Relaxed structures: Pm-3m VTc(110) on F-43m InP(110)

2 cells of VTc(110) on 1 of InP(110), with [1-10] along [1-10]; the film is strained by −2.0% and −2.0% in the plane and +1.8% along its normal. The learned potential PET-MAD placed the film on the substrate, for up to three pairs of terminations. DFT then relaxed up to 6 Å on each side of the interface, with the rest of the substrate held and the rest of the film rigid, and the same atoms of each slab alone.

The interface (11 In, 11 P, 12 Tc and 12 V atoms), relaxed in r2SCAN+rVV10:
46
Lattice="4.162 0 0 0 5.886 0 0 0 48" pbc="T T F"
P 2.079 4.235 7.07
In 4.16 5.468 7.731
In 2.084 2.93 9.29
P 0.002 1.466 9.39
P 2.082 4.383 11.424
In 0.002 5.865 11.484
P 0 1.472 13.53
In 2.081 2.943 13.53
In 0 0 15.611
P 2.081 4.415 15.611
P 0 1.472 17.692
In 2.081 2.943 17.692
In 0 0 19.773
P 2.081 4.415 19.773
P 0 1.472 21.854
In 2.081 2.943 21.854
In 4.161 5.868 23.907
P 2.08 4.406 23.953
P 4.16 1.48 25.955
In 2.08 2.975 26.075
In 4.159 0.18 28.084
P 2.078 4.005 28.442
V 4.159 4.13 30.162
Tc 2.078 5.7 30.204
Tc 2.078 2.727 30.381
V 4.159 1.295 30.505
V 2.078 4.212 32.407
Tc 4.159 5.665 32.405
V 2.078 1.252 32.542
Tc 4.159 2.748 32.464
V 4.159 1.256 34.642
Tc 2.078 2.738 34.604
V 4.159 4.201 34.595
Tc 2.078 5.678 34.591
V 2.077 1.258 36.754
Tc 4.159 2.729 36.763
V 2.077 4.201 36.754
Tc 4.159 5.672 36.763
V 4.158 1.258 38.894
Tc 2.077 2.727 38.887
V 4.158 4.202 38.894
Tc 2.077 5.67 38.887
Tc 4.159 2.723 40.948
Tc 4.159 5.666 40.948
V 2.078 1.25 40.986
V 2.078 4.193 40.986

The strained slab of Pm-3m VTc(110) alone (12 Tc and 12 V atoms), relaxed in r2SCAN+rVV10:
24
Lattice="4.162 0 0 0 5.886 0 0 0 24" pbc="T T F"
V 4.16 1.254 6.696
Tc 2.079 2.726 6.674
V 4.16 4.197 6.696
Tc 2.079 5.669 6.674
V 2.079 1.254 8.759
Tc 4.16 2.725 8.762
V 2.079 4.197 8.759
Tc 4.16 5.668 8.762
V 4.16 1.254 10.921
Tc 2.079 2.726 10.908
V 4.16 4.197 10.921
Tc 2.079 5.669 10.908
V 2.078 1.254 13.062
Tc 4.16 2.725 13.07
V 2.078 4.197 13.062
Tc 4.16 5.668 13.07
V 4.159 1.255 15.201
Tc 2.078 2.723 15.194
V 4.159 4.198 15.201
Tc 2.078 5.666 15.194
V 2.079 1.246 17.294
Tc 4.16 2.719 17.255
V 2.079 4.189 17.294
Tc 4.16 5.662 17.255
